Relaxed crystal structures

Ca2(C2O4)(O2) (C2/m), relaxed in r2SCAN:
{"group": "C2/m", "cell": {"a": 9.537, "b": 7.488, "c": 4.036, "beta": 105.7}, "sites": [["Ca", "4i", 0.332, 0, 0.0157], ["C", "4g", 0, 0.1039, 0], ["O", "8j", 0.1168, 0.1782, -0.0081], ["O", "4i", 0.4406, 0, 0.5843]]}

Ca2(C2O4)(O2) (Cmcm), relaxed in r2SCAN:
{"group": "Cmcm", "cell": {"a": 4.231, "b": 10.188, "c": 6.762}, "sites": [["Ca", "4c", 0, 0.9133, 0.25], ["C", "4c", 0, 0.1891, 0.25], ["O", "4c", 0, 0.3158, 0.25], ["O", "8f", 0, 0.1236, 0.088]]}

Ca2(C2O4)(O2) (C2/c), relaxed in r2SCAN:
{"group": "C2/c", "cell": {"a": 11.384, "b": 6.582, "c": 9.622, "beta": 112.81}, "sites": [["Ca", "8f", 0.0871, 0.239, 0.4993], ["Ca", "4c", 0.25, 0.25, 0], ["C", "8f", 0.1187, 0.4628, 0.2475], ["C", "4e", 0, 0.82, 0.25], ["O", "8f", 0.1262, 0.4126, 0.1184], ["O", "8f", 0.2125, 0.4134, 0.3769], ["O", "8f", 0.105, 0.6887, 0.2482], ["O", "8f", 0.0436, 0.9221, 0.3792], ["O", "4e", 0, 0.3705, 0.25]]}
